Relaxed structures: P63/mmc Hf(10-11) on Pnma SrHfO3(001)

5 cells of Hf(10-11) on 2 of SrHfO3(001), with [1-543] along [110]; the film is strained by +2.4% and +0.9% in the plane and −1.0% along its normal. The learned potential PET-MAD placed the film on the substrate, for up to three pairs of terminations. DFT then relaxed up to 6 Å on each side of the interface, with the rest of the substrate held and the rest of the film rigid, and the same atoms of each slab alone.

The interface (Hf78O84Sr28), relaxed in r2SCAN+rVV10:
190
Lattice="5.779 8.1463 0 -5.779 8.1463 0 0 0 44.8" pbc="T T F"
O 1.902 4.026 7.006
O -3.876 8.197 7.006
O 1.904 8.197 7.006
O 1.902 12.173 7.006
O -0.202 6.112 7.537
O -0.202 14.258 7.537
Sr -2.761 6.114 7.712
Sr 3.018 6.114 7.712
Sr -2.742 10.187 7.868
Sr 3.037 10.187 7.868
O -0.174 2.039 7.956
Hf 0.235 4.12 7.968
Hf -5.544 8.103 7.967
Hf 0.235 8.103 7.967
O -0.174 10.186 7.956
Hf 0.235 12.266 7.968
O -1.664 4.258 9.123
O -1.663 7.964 9.124
O 4.116 7.964 9.124
O -1.664 12.404 9.123
O 1.126 4.311 9.695
O -4.653 7.907 9.694
O 1.126 7.907 9.694
O 1.126 12.457 9.695
O -3.039 10.184 10.396
O 2.74 10.184 10.396
Sr 0.147 2.038 10.828
Hf -2.858 4.067 10.769
Sr -0.171 6.111 10.815
Hf -2.858 8.154 10.769
Hf 2.921 8.154 10.769
Sr 0.147 10.184 10.828
Hf -2.858 12.213 10.769
Sr -0.171 14.257 10.815
O -2.794 6.111 11.159
O 2.985 6.111 11.159
O -1.263 3.782 12.058
O -1.263 8.438 12.058
O 4.516 8.438 12.058
O -1.263 11.928 12.058
O 1.627 3.782 12.421
O -4.152 8.438 12.421
O 1.627 8.438 12.421
O 1.627 11.928 12.421
O 0.079 6.11 13.287
O 0.079 14.256 13.287
Hf 0 0 13.68
Hf 0 4.073 13.68
Sr -3.031 6.11 13.71
Sr 2.748 6.11 13.71
Hf 0 8.146 13.68
Sr -2.748 10.183 13.65
Sr 3.031 10.183 13.65
Hf 0 12.219 13.68
O -0.079 2.037 14.073
O -0.079 10.183 14.073
O -1.627 4.364 14.938
O -1.627 7.855 14.938
O 4.152 7.855 14.938
O -1.627 12.511 14.938
O 1.263 4.364 15.302
O -4.516 7.855 15.302
O 1.263 7.855 15.302
O 1.263 12.511 15.302
O -2.969 10.183 16.168
O 2.81 10.183 16.168
Sr -0.141 6.11 16.531
Sr -0.141 14.256 16.531
Sr 0.141 2.037 16.591
Hf -2.889 4.073 16.561
Hf 2.889 4.073 16.561
Hf -2.889 8.146 16.561
Hf 2.889 8.146 16.561
Sr 0.141 10.183 16.591
O -2.81 6.11 16.953
O 2.969 6.11 16.953
O -1.263 3.782 17.819
O -1.263 8.438 17.819
O 4.516 8.438 17.819
O -1.263 11.928 17.819
O 1.627 3.782 18.183
O -4.152 8.438 18.183
O 1.627 8.438 18.183
O 1.627 11.928 18.183
O 0.079 6.11 19.049
O 0.079 14.256 19.049
Hf 0 0 19.441
Hf 0 4.073 19.441
Hf 0 8.146 19.441
Sr -2.748 10.183 19.411
Sr 3.031 10.183 19.411
Hf 0 12.219 19.441
Sr -3.031 6.11 19.471
Sr 2.748 6.11 19.471
O -0.079 2.037 19.834
O -0.079 10.183 19.834
O -1.627 4.364 20.7
O -1.627 7.855 20.7
O 4.152 7.855 20.7
O -1.627 12.511 20.7
O 1.255 4.329 21.071
O -4.524 7.891 21.071
O 1.244 7.896 21.073
O 1.244 12.47 21.073
O -3.035 10.183 22.023
O 2.879 10.183 21.959
Sr -0.107 6.085 22.292
Hf -2.873 8.131 22.32
Hf 2.888 8.15 22.3
Hf -2.873 12.234 22.32
Hf 2.888 12.216 22.3
Sr -0.108 14.28 22.292
Sr 0.082 2.036 22.396
Sr 0.138 10.183 22.388
O -2.823 6.094 22.56
O 2.956 6.125 22.56
O -1.313 3.935 23.627
O 4.466 8.285 23.627
O -1.276 8.456 23.645
O -1.276 11.91 23.645
O 1.734 4.043 24.004
O -4.046 8.176 24.003
O 1.593 8.447 23.995
O 1.593 11.919 23.995
O -0.014 6.118 24.725
O -0.015 14.248 24.725
O 0.14 2.037 24.959
Sr -2.728 5.898 24.999
Sr 3.05 6.321 24.999
Sr -2.868 10.182 24.996
Sr 3.251 10.183 25.029
Hf 0.132 4.093 25.254
Hf -5.647 8.126 25.255
Hf -0.001 8.099 25.287
Hf -0.001 12.267 25.287
O -0.558 10.184 25.853
O -1.577 3.917 26.527
O 4.202 8.304 26.527
O -1.52 7.344 26.624
O -1.519 13.024 26.625
Hf 2.513 5.066 27.928
Hf -3.266 7.155 27.927
Hf 2.452 8.448 27.919
Hf -0.122 10.184 27.922
Hf 2.452 11.92 27.919
Hf -0.162 6.86 28.238
Hf -3.669 10.184 28.207
Hf -0.162 13.511 28.237
Hf -0.332 3.761 28.341
Hf 5.447 8.462 28.341
Hf -2.124 5.355 30.272
Hf 3.655 6.868 30.272
Hf -2.12 8.596 30.294
Hf 3.619 10.185 30.273
Hf -2.121 11.773 30.295
Hf 1.047 5.261 30.705
Hf -4.732 6.963 30.705
Hf 1.007 8.575 30.696
Hf 1.006 11.796 30.696
Hf 1.008 2.039 30.853
Hf -0.786 3.668 32.689
Hf -0.786 6.926 32.689
Hf 4.993 8.556 32.689
Hf -0.786 10.185 32.689
Hf -0.786 13.443 32.689
Hf 2.345 3.669 33.119
Hf -3.434 5.298 33.119
Hf 2.345 6.927 33.119
Hf -3.434 8.557 33.119
Hf 2.345 10.186 33.119
Hf 0.52 2.037 35.072
Hf 0.52 5.296 35.072
Hf 0.52 8.554 35.072
Hf 0.52 11.813 35.072
Hf 0.52 15.071 35.072
Hf -2.107 3.673 35.57
Hf 3.672 5.302 35.57
Hf -2.107 6.932 35.57
Hf 3.672 8.561 35.57
Hf -2.107 10.19 35.57
Hf 1.743 3.665 37.392
Hf 1.743 6.924 37.392
Hf -4.036 8.553 37.392
Hf 1.743 10.182 37.392
Hf 1.743 13.441 37.392
Hf -0.838 2.036 37.789
Hf -0.838 5.294 37.789
Hf -0.838 8.553 37.789
Hf -0.838 11.811 37.789
Hf -0.838 15.07 37.789

The strained slab of P63/mmc Hf(10-11) alone (Hf50), relaxed in r2SCAN+rVV10:
50
Lattice="5.779 8.1463 0 -5.779 8.1463 0 0 0 23.04" pbc="T T F"
Hf 2.358 5.301 6.611
Hf -3.421 6.93 6.611
Hf 2.358 8.559 6.611
Hf -3.421 10.188 6.611
Hf 2.358 11.817 6.611
Hf -0.223 0.411 7.03
Hf -0.223 3.67 7.03
Hf -0.223 6.928 7.031
Hf -0.223 10.187 7.03
Hf -0.223 13.446 7.031
Hf -2.129 5.301 8.89
Hf 3.65 6.93 8.89
Hf -2.129 8.559 8.89
Hf 3.65 10.188 8.89
Hf -2.129 11.818 8.89
Hf 1.028 2.041 9.335
Hf 1.028 5.3 9.334
Hf -4.751 6.929 9.334
Hf 1.028 8.559 9.335
Hf 1.028 11.816 9.335
Hf -0.744 3.67 11.305
Hf -0.744 6.929 11.305
Hf 5.036 8.558 11.305
Hf -0.744 10.187 11.305
Hf -0.744 13.446 11.305
Hf 2.388 3.671 11.735
Hf -3.391 5.3 11.735
Hf 2.388 6.93 11.735
Hf -3.391 8.559 11.735
Hf 2.388 10.188 11.735
Hf 0.563 2.04 13.688
Hf 0.563 5.298 13.688
Hf 0.563 8.557 13.688
Hf 0.563 11.815 13.688
Hf 0.563 15.074 13.688
Hf -2.064 3.675 14.186
Hf 3.715 5.305 14.186
Hf -2.064 6.934 14.186
Hf 3.715 8.563 14.186
Hf -2.065 10.193 14.186
Hf 1.786 3.668 16.008
Hf 1.786 6.926 16.008
Hf -3.993 8.556 16.008
Hf 1.786 10.185 16.008
Hf 1.786 13.443 16.008
Hf -0.795 2.038 16.405
Hf -0.795 5.296 16.405
Hf -0.795 8.555 16.405
Hf -0.795 11.813 16.405
Hf -0.795 15.072 16.405

The interface (Hf78O84Sr28), relaxed in r2SCAN+rVV10:
190
Lattice="5.779 8.1463 0 -5.779 8.1463 0 0 0 44.8" pbc="T T F"
O -1.945 8.2 6.917
O 3.834 8.2 6.917
O 1.865 3.99 7.029
O 1.865 12.136 7.029
O 0.08 6.12 7.616
O 0.08 14.267 7.616
Sr -2.97 6.144 7.846
Sr 2.809 6.144 7.846
Sr -2.869 10.206 7.946
Sr 2.91 10.206 7.946
Hf 0.217 4.112 8.032
Hf -0.308 8.093 7.95
Hf 5.471 8.093 7.95
Hf 0.217 12.258 8.032
O -0.089 2.034 8.109
O -0.089 10.18 8.109
O -1.694 4.314 9.135
O -1.694 12.46 9.135
O -4.31 7.964 9.338
O 1.469 7.964 9.338
O -1.373 7.778 9.533
O 4.405 7.778 9.533
O 1.128 4.251 9.758
O 1.128 12.397 9.758
O -2.933 10.182 10.479
O 2.846 10.182 10.479
Sr 0.105 2.029 10.846
Hf -2.849 4.072 10.839
Sr 0.105 10.175 10.846
Hf -2.849 12.218 10.839
Sr -0.059 6.144 10.861
Hf -2.913 8.147 10.851
Hf 2.866 8.147 10.851
Sr -0.059 14.29 10.861
O -2.905 6.103 11.242
O 2.874 6.103 11.242
O -1.263 3.782 12.12
O -1.263 8.438 12.12
O 4.516 8.438 12.12
O -1.263 11.928 12.12
O 1.627 3.782 12.484
O -4.152 8.438 12.484
O 1.627 8.438 12.484
O 1.627 11.928 12.484
O 0.079 6.11 13.35
O 0.079 14.256 13.35
Hf 0 0 13.743
Hf 0 4.073 13.743
Hf 0 8.146 13.743
Sr -2.748 10.183 13.713
Sr 3.031 10.183 13.713
Hf 0 12.219 13.743
Sr -3.031 6.11 13.772
Sr 2.748 6.11 13.772
O -0.079 2.037 14.135
O -0.079 10.183 14.135
O -1.627 4.364 15.001
O -1.627 7.855 15.001
O 4.152 7.855 15.001
O -1.627 12.511 15.001
O 1.263 4.364 15.365
O -4.516 7.855 15.365
O 1.263 7.855 15.365
O 1.263 12.511 15.365
O -2.969 10.183 16.23
O 2.81 10.183 16.23
Hf -2.889 4.073 16.623
Hf 2.889 4.073 16.623
Sr -0.141 6.11 16.593
Hf -2.889 8.146 16.623
Hf 2.889 8.146 16.623
Sr -0.141 14.256 16.593
Sr 0.141 2.037 16.653
Sr 0.141 10.183 16.653
O -2.81 6.11 17.016
O 2.969 6.11 17.016
O -1.263 3.782 17.882
O -1.263 8.438 17.882
O 4.516 8.438 17.882
O -1.263 11.928 17.882
O 1.627 3.782 18.245
O -4.152 8.438 18.245
O 1.627 8.438 18.245
O 1.627 11.928 18.245
O 0.079 6.11 19.111
O 0.079 14.256 19.111
Hf 0 0 19.504
Hf 0 4.073 19.504
Sr -3.031 6.11 19.534
Sr 2.748 6.11 19.534
Hf 0 8.146 19.504
Sr -2.748 10.183 19.474
Sr 3.031 10.183 19.474
Hf 0 12.219 19.504
O -0.079 2.037 19.897
O -0.079 10.183 19.897
O -1.627 4.364 20.762
O -1.627 7.855 20.762
O 4.152 7.855 20.762
O -1.627 12.511 20.762
O 1.242 4.355 21.139
O 1.265 7.901 21.136
O 1.258 12.468 21.124
O -4.542 7.88 21.167
O -3.087 10.181 22.041
O 2.941 10.175 22.014
Sr -0.164 6.117 22.323
Sr -0.171 14.246 22.288
Sr 0.036 2.038 22.414
Hf -2.892 4.087 22.384
Hf 2.879 4.073 22.386
Hf -2.882 8.149 22.416
Hf 2.906 8.135 22.385
Sr 0.196 10.186 22.39
O -2.823 6.107 22.702
O 2.971 6.116 22.68
O -1.262 3.953 23.628
O -1.176 8.465 23.58
O -1.235 11.88 23.6
O 4.514 8.229 23.729
O 1.659 8.456 24.043
O 1.655 11.84 24.022
O 1.81 4.043 24.12
O -3.852 8.254 24.225
O 0.192 14.208 24.681
O 0.041 6.158 24.81
O 0.141 2.025 24.947
Hf 0.079 4.09 25.198
Sr 2.84 6.269 25.21
Hf -5.594 8.089 25.222
Hf 0.003 8.164 25.205
Sr 3.228 10.179 25.222
Hf -0.013 12.245 25.184
Sr -2.904 5.942 25.274
Sr -2.847 10.287 25.32
O -0.286 10.202 25.743
O -1.437 3.874 26.595
O -1.424 12.966 26.559
O 1.258 8.214 26.897
O -4.614 7.09 26.953
Hf 0.27 10.129 27.847
Hf 0.263 13.518 28.011
Hf 0.236 0.431 28.247
Hf 0.203 3.563 28.171
Hf 0.264 6.795 28.156
Hf 2.998 4.876 28.285
Hf 2.92 11.765 28.301
Hf -2.818 7.114 28.437
Hf 2.93 8.597 28.409
Hf -2.789 10.096 28.805
Hf 4.74 6.864 30.344
Hf -1.073 2.028 30.424
Hf -1.021 5.233 30.392
Hf -0.946 11.842 30.396
Hf -0.928 8.408 30.463
Hf 1.67 6.801 30.803
Hf 1.635 10.137 30.752
Hf 1.653 13.436 30.778
Hf 1.627 3.623 30.851
Hf -4.163 8.492 30.884
Hf -2.346 3.611 32.798
Hf 3.433 5.24 32.798
Hf -2.346 6.869 32.798
Hf 3.433 8.498 32.798
Hf -2.346 10.128 32.798
Hf 0.302 1.982 33.228
Hf 0.302 5.241 33.228
Hf 0.302 8.499 33.228
Hf 0.302 11.758 33.228
Hf 0.302 15.017 33.228
Hf 2.127 3.609 35.181
Hf -3.652 5.239 35.181
Hf 2.127 6.868 35.181
Hf -3.652 8.497 35.181
Hf 2.127 10.126 35.181
Hf -1.025 3.616 35.68
Hf -1.025 6.875 35.68
Hf 4.754 8.504 35.68
Hf -1.025 10.133 35.68
Hf -1.025 13.392 35.68
Hf 0.904 1.979 37.501
Hf 0.904 5.238 37.501
Hf 0.904 8.496 37.501
Hf 0.904 11.755 37.501
Hf 0.904 15.013 37.501
Hf -2.294 5.237 37.898
Hf 3.485 6.866 37.898
Hf -2.294 8.495 37.898
Hf 3.485 10.125 37.898
Hf -2.294 11.754 37.898
